Relaxed structures from a DFT study of a Si dangling bond (backed by three O) near the interface of SiO2 on Si0.75Ge0.25(110) strained to Si

They can include metastable forms and reference structures, such as a clean host or a free molecule. Learned potentials proposed many of the starting structures, and made any amorphous part.

A reaction's end (Ge24H7O74Si128, net moment 1 μB), relaxed in r2SCAN:
233
Lattice="10.8886 0 0 0 11.5491 0 -0.1192 0.8476 31.2664" pbc="T T T"
Si 1.49 0.327 0.616
Si 1.495 4.111 0.55
Si 7.976 6.073 0.638
Si 7.934 2.165 0.663
Si 2.855 6.053 0.667
Si 1.451 7.911 0.651
Si 2.726 9.886 0.705
Si 2.885 2.217 0.776
Si 6.682 4.139 0.845
Si 6.722 8.033 0.85
Si 8.072 9.938 0.827
Si 6.631 0.219 0.864
Si 0.008 0.307 2.499
Si 9.502 2.206 2.461
Si 0.018 4.127 2.456
Si 9.496 6.028 2.47
Ge 0.013 7.956 2.571
Si 9.544 9.931 2.624
Si 4.019 6.053 2.702
Si 3.985 9.907 2.691
Si 5.339 0.253 2.783
Si 4.035 2.184 2.784
Ge 5.389 4.126 2.81
Ge 5.39 7.996 2.789
Si 1.235 0.275 4.537
Si 8.163 2.194 4.467
Si 1.281 4.168 4.493
Si 8.198 6.047 4.502
Si 6.784 0.295 4.614
Ge 2.607 2.204 4.647
Si 2.665 6.051 4.604
Si 1.294 7.942 4.613
Ge 2.639 9.903 4.634
Ge 8.18 9.905 4.604
Si 6.856 4.13 4.656
Si 6.819 7.946 4.671
Si 10.849 0.246 6.508
Ge 9.469 2.176 6.487
Ge -0.019 4.159 6.501
Si 4.082 6.044 6.5
Si 9.491 6.09 6.469
Si 10.861 7.979 6.548
Si 5.457 0.257 6.562
Ge 4.077 2.213 6.592
Si 5.472 4.148 6.555
Si 5.431 7.973 6.57
Si 4.08 9.9 6.562
Si 9.511 9.891 6.582
Ge 8.122 6.064 8.43
Ge 1.343 0.271 8.471
Si 6.792 0.268 8.492
Si 2.702 2.223 8.535
Si 8.127 2.193 8.478
Si 1.333 4.108 8.482
Si 6.775 4.105 8.492
Ge 2.716 6.051 8.472
Si 1.337 8.002 8.473
Si 6.75 8.013 8.523
Si 2.737 9.879 8.5
Si 8.148 9.902 8.5
Si 9.493 2.189 10.398
Si -0.008 4.085 10.414
Si 4.079 6.09 10.434
Ge 9.551 6.066 10.408
Si 0.023 8.022 10.435
Si 9.521 9.904 10.412
Si -0.028 11.825 10.44
Ge 5.408 11.819 10.447
Si 4.013 2.203 10.466
Ge 5.417 4.126 10.458
Si 5.429 7.991 10.478
Si 4.037 9.867 10.465
Si 8.139 2.194 12.329
Si 2.683 2.191 12.398
Si 1.322 4.107 12.357
Si 6.787 4.098 12.412
Ge 2.68 6.068 12.358
Ge 8.14 6.058 12.393
Si 1.31 8.022 12.407
Si 6.746 7.995 12.432
Si 2.712 9.9 12.418
Ge 8.165 9.901 12.385
Si 1.35 11.809 12.361
Si 6.78 11.84 12.404
Si 4.064 2.177 14.311
Ge 9.528 2.22 14.266
Si 5.433 4.078 14.332
Si 0.015 4.157 14.306
Ge 4.106 6.07 14.334
Si 9.536 6.067 14.315
Si 5.424 11.829 14.33
Si -0.024 7.986 14.352
Si 5.43 8.039 14.391
Si 4.035 9.925 14.393
Si 9.491 9.871 14.372
Ge 0.025 11.782 14.356
Si 1.462 4.103 16.164
Ge 8.09 6.06 16.215
Si 2.783 2.173 16.271
Ge 8.205 2.197 16.287
Si 6.75 4.097 16.268
Si 2.736 6.037 16.274
Si 8.085 9.913 16.258
Si 6.757 11.829 16.266
Si 1.359 11.853 16.347
Ge 1.318 7.978 16.361
Si 6.7 8.024 16.386
Si 2.718 9.929 16.384
Si 0.198 4.198 18.082
Si 9.529 5.945 18.073
Si 4.117 2.187 18.221
Si 9.673 2.333 18.192
Si 5.451 4.113 18.233
Si 4.042 5.993 18.211
Si 9.423 9.969 18.159
Si 5.446 11.798 18.217
Si 10.684 7.981 18.254
Si -0.03 11.819 18.266
Si 5.297 7.952 18.353
Si 3.996 9.973 18.39
H 3.204 2.181 19.407
O 8.652 2.757 19.429
O 8.627 5.512 19.4
O 1.048 4.349 19.516
O 6.395 4.114 19.603
O 3.132 5.985 19.592
O 8.528 10.087 19.555
O 6.429 11.734 19.553
O 0.843 11.59 19.656
O 6.127 7.684 19.788
O 3.117 10.255 19.785
Si 7.972 4.135 19.945
Si 1.919 5.356 20.439
Si 7.434 10.853 20.445
Si 0.279 7.934 20.531
Si 1.763 10.649 20.591
O 1.029 6.57 21.031
O 1.049 9.273 21.064
H 9.846 7.949 21.194
Si 6.128 8.197 21.306
O 6.671 9.723 21.33
O 8.234 4.136 21.526
O 8.119 11.882 21.5
O 2.503 4.537 21.705
O 4.646 8.223 21.985
O 1.961 11.468 21.977
O 6.996 7.227 22.304
O 3.125 2.121 22.61
O 4.969 4.015 22.613
Si 3.369 3.714 22.75
Si 7.725 0.845 22.968
O 6.631 2.027 22.986
Si 8.733 4.611 22.958
O 9.197 6.168 23.039
Si 2.111 0.994 23.164
O 9.983 3.73 23.462
Si 8.113 7.292 23.484
Si 6.111 3.42 23.596
Si 4.458 8.345 23.583
O 0.734 1.698 23.669
O 8.43 8.894 23.659
O 9.051 1.276 23.766
O 7.013 11.207 23.784
O 7.393 4.367 23.875
O 3.22 9.295 23.954
H 0.422 9.603 24.084
Si 10.224 2.298 24.171
O 4.144 6.876 24.208
O 5.823 8.953 24.246
O 2.97 4.064 24.296
Si 7.227 9.739 24.372
O 2.709 11.781 24.472
O 0.806 9.933 24.899
O 7.817 6.878 25.047
Si 2.39 10.26 24.952
O 5.371 3.177 25.056
Si 3.935 3.801 25.573
Si 3.653 6.704 25.746
O 10.091 2.527 25.788
O 2.05 6.916 25.872
O 7.596 9.998 25.943
H 6.054 1.379 26.008
O 10.296 7.111 26.087
O 9.004 4.873 26.34
O 4.11 5.244 26.296
Si 8.805 6.487 26.275
O 3.309 2.692 26.547
O 2.848 10.036 26.495
O 6.744 0.967 26.56
O 4.402 7.885 26.558
Si 9.456 3.453 26.945
Si 0.808 7.026 26.901
H 7.358 1.739 27.027
Si 6.778 10.851 27.019
O 5.274 10.381 27.097
Si 4.066 9.304 27.259
O 8.078 2.752 27.603
O 8.146 7.068 27.627
O 1.367 1.316 27.759
O 0.831 5.739 27.858
O 1.003 8.29 27.873
Si 2.639 2.287 27.954
O 10.41 3.589 28.234
O 7.491 10.926 28.433
O 9.861 12.042 28.535
O 2.134 3.634 28.694
O 9.674 9.436 28.692
O 3.727 1.486 28.848
Si 0.755 4.47 28.831
O 7.396 4.956 28.837
O 3.913 8.942 28.82
Si 0.546 12.127 28.944
O 5.904 2.842 29.03
Si 7.417 3.378 29.026
Si 7.428 6.563 28.983
Si 0.355 9.178 29.041
O 5.916 7.145 29.051
O 1.108 10.614 29.073
Si 8.953 10.821 29.111
Si 4.78 8.007 29.843
Si 4.784 2.074 29.928
O 8.288 2.918 30.299
O 8.314 6.965 30.279
O 0.677 1.334 30.364
O 0.527 4.877 30.369
O 0.474 8.528 30.506
O 3.766 7.018 30.619
O 8.849 10.917 30.699
O 5.537 0.927 30.767
O 5.555 9.011 30.833
H 3.543 10.746 30.822
O 3.984 3.077 30.897
H 5.621 5.028 30.961

A reaction's end (Ge24H7O74Si128, net moment 1 μB), relaxed in r2SCAN:
233
Lattice="10.8886 0 0 0 11.5491 0 -0.1192 0.8476 31.2664" pbc="T T T"
Si 1.512 4.109 0.544
Si 1.496 0.33 0.621
Si 7.973 6.092 0.637
Si 7.941 2.169 0.656
Si 2.87 6.045 0.691
Si 1.476 7.908 0.655
Si 2.734 9.893 0.707
Si 2.9 2.213 0.772
Si 6.692 4.145 0.844
Si 6.714 8.045 0.85
Si 8.083 9.94 0.809
Si 6.64 0.22 0.852
Si 0.01 0.309 2.51
Si 9.504 2.209 2.469
Si 0.024 4.129 2.456
Si 9.501 6.034 2.468
Ge 0.021 7.96 2.57
Si 9.544 9.932 2.627
Si 4.035 6.054 2.721
Si 3.992 9.913 2.697
Si 5.353 0.254 2.781
Si 4.048 2.188 2.787
Ge 5.407 4.129 2.814
Ge 5.398 8.003 2.8
Si 1.242 0.277 4.546
Si 8.164 2.199 4.473
Si 1.289 4.165 4.491
Si 8.204 6.05 4.496
Si 6.787 0.296 4.618
Ge 2.617 2.205 4.647
Si 2.67 6.053 4.608
Si 1.302 7.95 4.611
Ge 2.647 9.908 4.638
Ge 8.187 9.91 4.606
Si 6.86 4.135 4.662
Si 6.828 7.952 4.675
Si 10.853 0.25 6.512
Ge 9.469 2.174 6.485
Ge -0.018 4.155 6.495
Si 4.082 6.047 6.509
Si 9.498 6.092 6.468
Si 5.458 0.262 6.561
Ge 4.077 2.213 6.593
Si 5.471 4.149 6.558
Si -0.025 7.984 6.551
Si 5.435 7.976 6.573
Si 4.083 9.903 6.565
Si 9.513 9.895 6.583
Ge 8.124 6.065 8.425
Ge 1.346 0.271 8.473
Si 6.79 0.269 8.491
Si 2.702 2.224 8.533
Si 8.125 2.193 8.47
Si 1.335 4.111 8.481
Si 6.775 4.106 8.495
Ge 2.717 6.054 8.477
Si 1.338 7.999 8.478
Si 6.749 8.009 8.527
Si 2.738 9.878 8.503
Si 8.146 9.902 8.5
Si 9.488 2.19 10.395
Si -0.013 4.089 10.41
Si 4.075 6.087 10.434
Ge 9.543 6.065 10.401
Si 0.017 8.021 10.433
Si 9.513 9.902 10.416
Si -0.035 11.822 10.439
Ge 5.405 11.818 10.446
Si 4.011 2.204 10.468
Ge 5.416 4.127 10.461
Si 5.429 7.989 10.48
Si 4.035 9.865 10.472
Si 8.132 2.193 12.323
Si 2.678 2.189 12.398
Si 1.317 4.103 12.353
Si 6.782 4.096 12.415
Ge 2.675 6.066 12.357
Ge 8.135 6.055 12.387
Si 1.306 8.021 12.409
Si 6.744 7.994 12.437
Si 2.706 9.901 12.42
Ge 8.162 9.9 12.388
Si 1.343 11.807 12.361
Si 6.775 11.836 12.402
Si 4.056 2.173 14.307
Ge 9.518 2.217 14.255
Si 5.425 4.074 14.334
Si 0.006 4.153 14.299
Ge 4.098 6.067 14.336
Si 9.527 6.065 14.313
Si 5.417 11.826 14.323
Si -0.03 7.982 14.357
Si 5.424 8.034 14.396
Si 4.03 9.92 14.392
Si 9.483 9.866 14.378
Ge 0.014 11.782 14.35
Si 1.455 4.099 16.155
Ge 8.075 6.055 16.203
Si 2.777 2.169 16.265
Ge 8.196 2.19 16.272
Si 6.738 4.09 16.272
Si 2.728 6.034 16.271
Si 8.074 9.907 16.264
Si 1.353 11.849 16.338
Si 6.748 11.825 16.258
Ge 1.307 7.973 16.365
Si 6.686 8.018 16.392
Si 2.711 9.924 16.383
Si 0.184 4.193 18.07
Si 9.515 5.94 18.058
Si 4.108 2.181 18.22
Si 9.661 2.324 18.179
Si 5.441 4.108 18.243
Si 4.031 5.987 18.214
Si 9.41 9.97 18.17
Si 5.448 11.798 18.219
Si 10.666 7.974 18.252
Si -0.038 11.811 18.259
Si 5.285 7.944 18.374
Si 3.997 9.972 18.393
H 3.182 2.17 19.393
O 8.62 2.751 19.386
O 8.597 5.506 19.364
O 1.037 4.334 19.49
O 6.444 11.746 19.531
O 6.382 4.109 19.606
O 3.1 5.979 19.573
O 8.535 10.113 19.566
O 0.844 11.575 19.633
O 6.104 7.678 19.8
O 3.113 10.262 19.772
Si 7.962 4.128 19.942
Si 1.906 5.328 20.437
Si 0.272 7.914 20.534
Si 7.434 10.877 20.465
Si 1.758 10.642 20.591
O 1.008 6.541 21.017
O 1.057 9.25 21.03
H 9.832 7.944 21.176
Si 6.116 8.205 21.326
O 6.651 9.731 21.297
O 8.281 4.125 21.5
O 8.1 11.918 21.506
O 2.493 4.487 21.672
O 4.636 8.233 21.999
O 1.934 11.458 21.966
O 6.997 7.23 22.294
O 3.107 2.084 22.619
O 4.952 3.973 22.571
Si 3.359 3.68 22.745
Si 7.71 0.842 23.008
O 6.616 2.02 23.011
Si 8.724 4.615 22.952
O 9.191 6.172 23.015
Si 2.064 0.982 23.169
O 9.966 3.744 23.475
Si 8.107 7.285 23.492
O 0.695 1.72 23.618
Si 6.086 3.42 23.605
Si 4.462 8.349 23.608
O 8.444 8.872 23.67
O 7.052 11.142 23.747
O 9.04 1.284 23.784
O 7.365 4.391 23.823
O 3.231 9.312 23.976
Si 10.206 2.312 24.186
O 4.129 6.876 24.214
O 5.843 8.918 24.247
H 0.356 9.558 24.213
O 2.937 4.066 24.27
Si 7.246 9.715 24.421
O 2.568 11.755 24.494
H 4.904 11.975 24.803
O 5.347 3.3 25.049
O 7.817 6.854 25.048
O 0.809 9.805 25.022
Si 2.373 10.226 25.003
Si 3.897 3.813 25.561
Si 3.614 6.706 25.747
O 10.124 2.546 25.798
O 2.013 6.954 25.829
O 7.596 9.926 25.98
O 10.282 7.15 26.121
O 9.044 4.89 26.344
O 4.01 5.244 26.318
Si 8.805 6.493 26.285
O 6.682 0.836 26.468
O 3.253 2.697 26.517
O 2.881 10.043 26.53
O 4.37 7.852 26.587
H 7.191 1.552 26.881
Si 0.81 7.062 26.898
Si 9.478 3.466 26.961
Si 6.789 10.885 27.023
O 5.333 10.26 27.211
Si 4.084 9.279 27.296
O 8.139 2.812 27.647
O 8.132 7.065 27.636
O 1.375 1.326 27.801
Si 2.653 2.298 27.949
O 0.885 5.78 27.869
O 1.038 8.315 27.881
O 10.477 3.613 28.224
O 7.496 10.845 28.477
O 9.87 12.027 28.558
O 2.179 3.648 28.718
O 9.71 9.42 28.722
O 3.75 1.51 28.846
Si 0.805 4.497 28.818
O 7.416 4.977 28.937
O 3.854 8.888 28.856
Si 7.469 3.385 29.026
Si 7.437 6.58 29.001
Si 0.546 12.132 28.967
O 5.948 2.868 29.091
O 5.924 7.154 29.094
Si 0.389 9.185 29.054
O 1.13 10.627 29.132
Si 8.955 10.798 29.11
Si 4.81 2.082 29.92
Si 4.768 7.998 29.859
O 8.33 2.929 30.328
O 8.327 7.012 30.299
O 0.661 1.341 30.397
O 0.562 4.899 30.368
O 0.514 8.513 30.518
O 3.793 6.984 30.667
O 8.892 10.898 30.718
O 5.532 0.921 30.782
H 3.564 10.76 30.838
O 4.008 3.067 30.922
O 5.516 9.013 30.871
H 5.602 5.031 30.99

A reaction's end (Ge24H7O74Si128, net moment 1 μB), relaxed in r2SCAN:
233
Lattice="10.8886 0 0 0 11.5491 0 -0.1192 0.8476 31.2664" pbc="T T T"
Si 1.518 0.345 0.636
Si 1.515 4.107 0.551
Si 7.977 6.102 0.627
Si 1.45 7.922 0.648
Si 7.944 2.168 0.669
Si 2.85 6.059 0.681
Si 2.732 9.893 0.709
Si 2.92 2.225 0.784
Si 6.7 4.152 0.838
Si 6.721 8.054 0.826
Si 8.072 9.967 0.807
Si 6.624 0.235 0.879
Si 0.013 0.314 2.51
Si 9.505 2.213 2.477
Si 0.025 4.132 2.459
Si 9.502 6.037 2.463
Ge 0.017 7.966 2.574
Si 9.543 9.938 2.619
Si 4.029 6.07 2.709
Si 3.987 9.919 2.7
Si 5.339 0.266 2.8
Si 4.054 2.208 2.8
Ge 5.412 4.148 2.81
Ge 5.401 8.015 2.78
Si 1.243 0.282 4.547
Si 8.161 2.206 4.476
Si 1.288 4.175 4.493
Si 8.205 6.057 4.493
Si 6.786 0.301 4.624
Si 2.672 6.061 4.603
Si 1.299 7.955 4.614
Ge 2.644 9.911 4.641
Ge 8.186 9.916 4.601
Ge 2.614 2.215 4.651
Si 6.86 4.145 4.662
Si 6.826 7.958 4.663
Si 10.852 0.256 6.511
Ge 9.467 2.181 6.486
Ge -0.021 4.162 6.496
Si 4.082 6.053 6.506
Si 9.496 6.099 6.468
Si 5.457 0.267 6.565
Ge 4.077 2.218 6.595
Si 5.47 4.155 6.558
Si 5.436 7.981 6.565
Si 10.862 7.989 6.553
Si 4.083 9.907 6.565
Si 9.512 9.9 6.58
Ge 8.123 6.069 8.425
Ge 1.344 0.274 8.473
Si 6.789 0.273 8.494
Si 2.701 2.228 8.534
Si 8.124 2.197 8.471
Si 1.334 4.115 8.481
Si 6.773 4.11 8.496
Ge 2.716 6.058 8.473
Si 1.336 8.003 8.48
Si 6.748 8.013 8.522
Si 2.737 9.881 8.503
Si 8.145 9.905 8.498
Si 9.488 2.192 10.395
Si -0.014 4.091 10.41
Si 4.075 6.09 10.43
Ge 9.541 6.067 10.402
Si 0.015 8.023 10.434
Si 9.511 9.905 10.416
Si -0.036 11.824 10.439
Ge 5.403 11.82 10.448
Si 4.01 2.207 10.469
Ge 5.415 4.13 10.461
Si 5.428 7.992 10.477
Si 4.034 9.867 10.471
Si 8.13 2.194 12.322
Si 2.676 2.19 12.398
Si 1.316 4.104 12.352
Si 6.78 4.096 12.416
Ge 2.675 6.067 12.352
Ge 8.133 6.055 12.39
Si 1.305 8.022 12.411
Si 6.742 7.995 12.434
Si 2.705 9.902 12.42
Ge 8.16 9.902 12.389
Si 1.342 11.808 12.361
Si 6.773 11.836 12.404
Si 4.054 2.172 14.308
Ge 9.517 2.216 14.252
Si 5.423 4.073 14.334
Si 0.004 4.152 14.297
Ge 4.097 6.067 14.331
Si 9.525 6.063 14.316
Si 5.416 11.825 14.327
Si -0.032 7.981 14.359
Si 5.424 8.033 14.394
Si 4.029 9.919 14.391
Si 9.483 9.866 14.379
Ge 0.013 11.781 14.351
Si 1.451 4.096 16.155
Ge 8.074 6.051 16.209
Si 2.775 2.166 16.266
Ge 8.198 2.191 16.269
Si 6.735 4.088 16.273
Si 2.721 6.032 16.26
Si 8.078 9.909 16.268
Si 1.351 11.845 16.339
Si 6.751 11.825 16.26
Ge 1.3 7.97 16.369
Si 6.691 8.018 16.389
Si 2.708 9.919 16.38
Si 0.183 4.19 18.072
Si 9.51 5.933 18.07
Si 4.107 2.175 18.221
Si 9.663 2.317 18.177
Si 5.433 4.106 18.244
Si 4.026 5.989 18.197
Si 9.407 9.969 18.181
Si 5.45 11.793 18.22
Si 10.657 7.97 18.26
Si -0.033 11.806 18.268
Si 5.285 7.94 18.361
Si 4.001 9.969 18.382
H 3.18 2.164 19.393
O 8.61 2.737 19.375
O 8.6 5.49 19.38
O 1.042 4.334 19.49
O 3.082 6.01 19.546
O 6.432 11.729 19.541
O 6.376 4.105 19.605
O 8.531 10.114 19.574
O 0.856 11.58 19.637
O 6.09 7.656 19.792
O 3.124 10.261 19.761
Si 7.956 4.11 19.944
Si 1.907 5.344 20.424
Si 0.271 7.921 20.541
Si 7.422 10.861 20.479
Si 1.775 10.641 20.59
O 1 6.542 21.02
O 1.075 9.248 21.015
H 9.836 7.959 21.191
Si 6.107 8.175 21.32
O 6.645 9.699 21.295
O 8.267 4.079 21.504
O 8.067 11.895 21.534
O 2.529 4.518 21.652
O 4.629 8.212 22.001
O 1.983 11.454 21.96
O 6.98 7.179 22.276
O 3.107 2.106 22.575
O 4.972 3.973 22.577
Si 3.373 3.692 22.723
Si 8.74 4.565 22.949
Si 7.697 0.802 23.049
O 6.584 1.971 23.047
O 9.189 6.127 22.997
Si 2.106 0.98 23.158
O 9.991 3.7 23.462
Si 8.1 7.239 23.465
O 0.729 1.676 23.647
Si 6.094 3.394 23.611
Si 4.454 8.329 23.609
O 8.43 8.823 23.633
O 9.052 1.257 23.771
O 7.391 4.337 23.839
O 7.047 11.089 23.775
O 3.229 9.291 23.994
Si 10.224 2.266 24.184
O 2.926 4.067 24.247
O 4.089 6.858 24.208
O 5.84 8.87 24.26
Si 7.252 9.66 24.428
O 2.724 11.793 24.468
H 0.377 9.245 24.749
O 0.8 10.104 24.8
O 7.815 6.805 25.026
Si 2.398 10.284 24.967
O 5.327 3.308 25.051
Si 3.872 3.827 25.545
Si 3.57 6.712 25.738
O 10.142 2.514 25.796
O 1.972 6.995 25.84
H 5.866 1.323 25.941
O 7.681 9.758 25.979
O 6.766 1.004 26.058
O 10.268 7.159 26.113
O 9.086 4.864 26.326
O 3.95 5.25 26.316
Si 8.801 6.455 26.263
O 3.273 2.69 26.506
O 2.84 10.043 26.516
O 4.338 7.848 26.578
H 7.147 1.597 26.719
Si 0.779 7.067 26.927
Si 9.5 3.435 26.956
O 5.31 10.278 27.101
Si 4.051 9.285 27.27
Si 6.871 9.92 27.379
O 8.126 7.01 27.62
O 8.166 2.806 27.661
O 1.409 1.337 27.797
Si 2.679 2.313 27.947
O 0.879 5.798 27.899
O 0.96 8.347 27.884
O 10.512 3.6 28.21
O 7.519 11.05 28.367
O 9.903 12.127 28.57
O 2.209 3.673 28.702
O 9.662 9.524 28.723
O 3.774 1.523 28.84
Si 0.818 4.491 28.823
O 3.866 8.893 28.837
Si 7.498 3.361 29.038
O 7.455 4.955 28.975
Si 7.428 6.556 28.999
Si 0.576 12.171 28.975
O 5.969 2.862 29.097
O 5.89 7.069 29.093
Si 0.333 9.233 29.062
O 1.118 10.651 29.138
Si 8.941 10.935 29.095
Si 4.768 7.979 29.837
Si 4.827 2.087 29.926
O 8.345 2.895 30.348
O 8.314 7.038 30.282
O 0.714 1.38 30.401
O 0.567 4.877 30.373
O 0.454 8.554 30.524
O 3.769 7.002 30.656
O 8.847 11.014 30.701
O 5.528 0.925 30.801
O 5.544 8.997 30.825
H 3.565 10.752 30.841
O 4.016 3.075 30.921
H 5.602 5.034 30.992

A reaction's end (Ge24H7O74Si128, net moment 1 μB), relaxed in r2SCAN:
233
Lattice="10.8886 0 0 0 11.5491 0 -0.1192 0.8476 31.2664" pbc="T T T"
Si 1.514 4.112 0.542
Si 1.496 0.333 0.624
Si 7.978 6.104 0.644
Si 7.947 2.166 0.654
Si 2.872 6.049 0.682
Si 1.471 7.91 0.662
Si 2.731 9.894 0.707
Si 2.901 2.216 0.769
Si 6.703 4.149 0.836
Si 8.078 9.944 0.808
Si 6.637 0.226 0.852
Si 6.711 8.049 0.855
Si 0.012 0.312 2.512
Si 9.506 2.212 2.468
Si 0.026 4.133 2.455
Si 9.504 6.037 2.473
Ge 0.023 7.963 2.578
Si 9.544 9.935 2.622
Si 4.035 6.055 2.715
Si 3.988 9.916 2.698
Si 5.349 0.257 2.779
Si 4.05 2.194 2.784
Ge 5.414 4.132 2.807
Ge 5.393 8.007 2.801
Si 1.243 0.28 4.548
Si 8.164 2.202 4.471
Si 1.289 4.168 4.49
Si 8.204 6.053 4.498
Si 6.786 0.299 4.615
Ge 2.619 2.209 4.645
Si 2.672 6.054 4.605
Si 1.304 7.952 4.616
Ge 2.646 9.911 4.641
Ge 8.187 9.913 4.602
Si 6.86 4.137 4.661
Si 6.827 7.955 4.673
Si 10.852 0.253 6.512
Ge 9.468 2.177 6.484
Ge -0.019 4.157 6.494
Si 4.083 6.05 6.506
Si 9.498 6.095 6.469
Si 5.459 0.265 6.559
Ge 4.078 2.215 6.592
Si 5.471 4.151 6.557
Si -0.025 7.987 6.553
Si 5.436 7.979 6.572
Si 4.084 9.906 6.565
Si 9.513 9.897 6.581
Ge 8.124 6.068 8.426
Ge 1.345 0.273 8.473
Si 6.79 0.272 8.49
Si 2.702 2.227 8.532
Si 8.125 2.196 8.47
Si 1.335 4.113 8.479
Si 6.774 4.108 8.495
Ge 2.717 6.056 8.474
Si 1.338 8.002 8.48
Si 6.749 8.011 8.526
Si 2.738 9.88 8.503
Si 8.146 9.904 8.498
Si 9.488 2.192 10.395
Si -0.013 4.091 10.408
Si 4.075 6.09 10.431
Ge 9.542 6.067 10.402
Si 0.016 8.023 10.434
Si 9.512 9.905 10.415
Si -0.035 11.824 10.439
Ge 5.404 11.82 10.445
Si 4.011 2.207 10.467
Ge 5.416 4.129 10.46
Si 5.428 7.991 10.479
Si 4.034 9.867 10.471
Si 8.132 2.195 12.323
Si 2.677 2.191 12.396
Si 1.316 4.105 12.351
Si 6.781 4.098 12.415
Ge 2.675 6.068 12.353
Ge 8.134 6.057 12.388
Si 1.305 8.023 12.41
Si 6.743 7.996 12.436
Si 2.705 9.903 12.42
Ge 8.161 9.903 12.388
Si 1.341 11.809 12.361
Si 6.774 11.838 12.402
Si 4.054 2.174 14.306
Ge 9.517 2.219 14.256
Si 5.422 4.075 14.332
Si 0.005 4.154 14.296
Ge 4.097 6.069 14.332
Si 9.526 6.066 14.314
Si 5.416 11.828 14.323
Si -0.031 7.983 14.358
Si 5.424 8.036 14.395
Si 4.028 9.922 14.392
Si 9.483 9.869 14.378
Ge 0.014 11.784 14.351
Si 1.453 4.101 16.153
Ge 8.072 6.055 16.204
Si 2.775 2.17 16.264
Ge 8.195 2.194 16.274
Si 6.734 4.092 16.271
Si 2.724 6.037 16.265
Si 8.076 9.912 16.265
Si 6.75 11.829 16.257
Si 1.352 11.85 16.339
Ge 1.303 7.975 16.368
Si 6.688 8.022 16.39
Si 2.709 9.924 16.383
Si 0.181 4.194 18.066
Si 9.51 5.94 18.061
Si 4.107 2.181 18.219
Si 9.661 2.325 18.183
Si 5.435 4.111 18.242
Si 4.027 5.993 18.205
Si 9.409 9.973 18.174
Si 5.449 11.799 18.216
Si 10.659 7.974 18.254
Si -0.034 11.813 18.266
Si 5.287 7.945 18.368
Si 4.001 9.974 18.389
H 3.18 2.169 19.392
O 8.623 2.752 19.394
O 8.6 5.503 19.372
O 1.038 4.337 19.483
O 6.438 11.743 19.533
O 6.38 4.11 19.601
O 3.085 6.004 19.556
O 8.532 10.117 19.568
O 0.853 11.582 19.635
O 6.104 7.668 19.795
O 3.124 10.271 19.767
Si 7.958 4.127 19.946
Si 1.902 5.341 20.425
Si 0.268 7.921 20.536
Si 7.427 10.874 20.469
Si 1.769 10.644 20.591
O 0.995 6.542 21.015
O 1.073 9.247 21.009
H 9.833 7.959 21.186
Si 6.119 8.191 21.321
O 6.647 9.72 21.294
O 8.257 4.123 21.508
O 8.082 11.912 21.518
O 2.507 4.508 21.655
O 4.639 8.212 21.999
O 1.961 11.454 21.965
O 7.005 7.215 22.286
O 3.094 2.098 22.584
O 4.953 3.979 22.573
Si 3.357 3.686 22.727
Si 7.692 0.83 23.021
O 6.605 2.016 23.028
Si 8.723 4.595 22.96
O 9.194 6.152 23.025
Si 2.088 0.975 23.167
O 9.963 3.706 23.463
Si 8.114 7.277 23.484
O 0.709 1.681 23.649
Si 6.078 3.419 23.614
Si 4.46 8.33 23.607
O 8.435 8.868 23.658
O 7.005 11.136 23.748
O 9.029 1.259 23.797
O 7.367 4.377 23.844
O 3.228 9.284 23.983
Si 10.209 2.277 24.187
O 2.913 4.06 24.249
O 4.118 6.857 24.213
O 5.841 8.895 24.253
Si 7.238 9.708 24.41
O 2.693 11.779 24.475
H 0.389 9.199 24.814
O 0.801 10.064 24.83
O 5.318 3.305 25.048
O 7.835 6.861 25.05
Si 2.399 10.263 24.975
Si 3.858 3.804 25.548
Si 3.591 6.705 25.742
O 10.122 2.534 25.798
O 1.993 7.002 25.827
O 7.605 9.933 25.966
O 10.291 7.192 26.123
O 9.106 4.906 26.343
O 3.927 5.232 26.319
Si 8.818 6.501 26.287
O 6.641 0.84 26.43
O 3.222 2.682 26.501
O 2.873 10.016 26.511
H 6.391 5.187 26.58
O 4.37 7.83 26.589
H 7.144 1.562 26.834
Si 0.808 7.054 26.922
Si 9.488 3.463 26.958
Si 6.781 10.894 26.995
O 5.33 10.252 27.167
Si 4.086 9.268 27.279
O 8.132 2.833 27.633
O 8.159 7.066 27.647
O 1.379 1.31 27.809
Si 2.654 2.287 27.944
O 0.885 5.753 27.853
O 1.026 8.301 27.913
O 10.48 3.592 28.229
O 7.485 10.87 28.451
O 9.865 12.034 28.555
O 2.183 3.635 28.72
O 9.695 9.429 28.714
O 3.769 1.514 28.831
Si 0.807 4.478 28.819
O 3.871 8.891 28.845
Si 7.482 3.389 29.029
O 7.473 4.985 28.991
Si 7.458 6.589 29.014
Si 0.539 12.13 28.974
O 5.95 2.899 29.09
O 5.937 7.147 29.093
Si 0.367 9.187 29.073
O 1.116 10.623 29.146
Si 8.939 10.81 29.098
Si 4.818 2.095 29.911
Si 4.778 7.998 29.852
O 8.333 2.897 30.325
O 8.337 7.051 30.308
O 0.654 1.343 30.402
O 0.565 4.901 30.362
O 0.481 8.521 30.539
O 3.794 6.99 30.657
O 8.869 10.903 30.705
O 5.543 0.934 30.771
H 3.564 10.761 30.839
O 4.005 3.069 30.916
O 5.523 9.012 30.865
H 5.605 5.038 30.989
